Relaxed crystal structures

MnRuBr6 (R3), relaxed in r2SCAN+U+rVV10:
{"group": "R3", "cell": {"a": 6.492, "c": 18.029}, "sites": [["Ru", "3a", 0, 0, 0], ["Mn", "3a", 0, 0, 0.3315], ["Br", "9b", 0.3057, -0.0113, 0.0807], ["Br", "9b", 0.3099, 0.3123, 0.919]]}

MnMoBr6 (R3), relaxed in r2SCAN+U+rVV10:
{"group": "R3", "cell": {"a": 6.541, "c": 18.055}, "sites": [["Mo", "3a", 0, 0, 0], ["Mn", "3a", 0, 0, 0.3329], ["Br", "9b", 0.3228, -0.0104, 0.0815], ["Br", "9b", 0.3193, 0.3306, 0.9176]]}

MnRuBr6 (C2), relaxed in r2SCAN+U+rVV10:
{"group": "C2", "cell": {"a": 6.483, "b": 11.253, "c": 6.392, "beta": 108.92}, "sites": [["Ru", "2a", 0, 0.1667, 0], ["Mn", "2a", 0, 0.8379, 0], ["Br", "4c", 0.2295, 0.0108, 0.244], ["Br", "4c", 0.2356, 0.3234, 0.2406], ["Br", "4c", 0.7633, 0.1696, 0.2354]]}

MnRuBr6 (P312), relaxed in r2SCAN+U+rVV10:
{"group": "P312", "cell": {"a": 6.461, "c": 6.067}, "sites": [["Ru", "1a", 0, 0, 0], ["Mn", "1c", "1/3", "2/3", 0], ["Br", "6l", 0.3115, -0.0036, 0.2388]]}

MnTcBr6 (R3), relaxed in r2SCAN:
{"group": "R3", "cell": {"a": 6.605, "c": 19.07}, "sites": [["Tc", "3a", 0, 0, 0], ["Mn", "3a", 0, 0, 0.3326], ["Br", "9b", 0.304, -0.0139, 0.0771], ["Br", "9b", 0.3055, 0.3161, 0.9228]]}

Mn2RuBr7 (C2/m), relaxed in r2SCAN:
{"group": "C2/m", "cell": {"a": 6.568, "b": 27.016, "c": 6.764, "beta": 107.86}, "sites": [["Ru", "4g", 0, 0.1434, 0], ["Mn", "4g", 0, 0.2901, 0], ["Mn", "4g", 0, 0.4372, 0], ["Br", "4i", 0.7178, 0, 0.2614], ["Br", "8j", 0.7572, 0.1435, 0.2295], ["Br", "8j", 0.7287, 0.2873, 0.2258], ["Br", "8j", 0.734, 0.4188, 0.2205]]}

Mn2RuBr7 (C2/m), relaxed in r2SCAN+U+rVV10:
{"group": "C2/m", "cell": {"a": 6.585, "b": 26.544, "c": 6.514, "beta": 109.22}, "sites": [["Mn", "4g", 0, 0.1378, 0], ["Mn", "4g", 0, 0.2858, 0], ["Ru", "4g", 0, 0.4307, 0], ["Br", "4i", 0.7163, 0, 0.2264], ["Br", "8j", 0.7348, 0.1378, 0.2418], ["Br", "8j", 0.7429, 0.2864, 0.2457], ["Br", "8j", 0.7635, 0.4298, 0.2327]]}

Mn2RuBr7 (P2/c), relaxed in r2SCAN+U+rVV10:
{"group": "P2/c", "cell": {"a": 6.54, "b": 26.349, "c": 6.576, "beta": 109.22}, "sites": [["Ru", "2e", 0, 0.0329, 0.25], ["Ru", "2e", 0, 0.1708, 0.25], ["Mn", "2e", 0, 0.7608, 0.25], ["Mn", "2e", 0, 0.3163, 0.25], ["Mn", "2e", 0, 0.6106, 0.25], ["Mn", "2e", 0, 0.4628, 0.25], ["Br", "4g", 0.2271, 0.0299, 0.004], ["Br", "4g", 0.2317, 0.1028, 0.4735], ["Br", "4g", 0.2333, 0.1713, 0.0141], ["Br", "4g", 0.2416, 0.2396, 0.4853], ["Br", "4g", 0.2435, 0.3157, 0.9935], ["Br", "4g", 0.2476, 0.3891, 0.4961], ["Br", "4g", 0.2455, 0.4633, 0.9963]]}
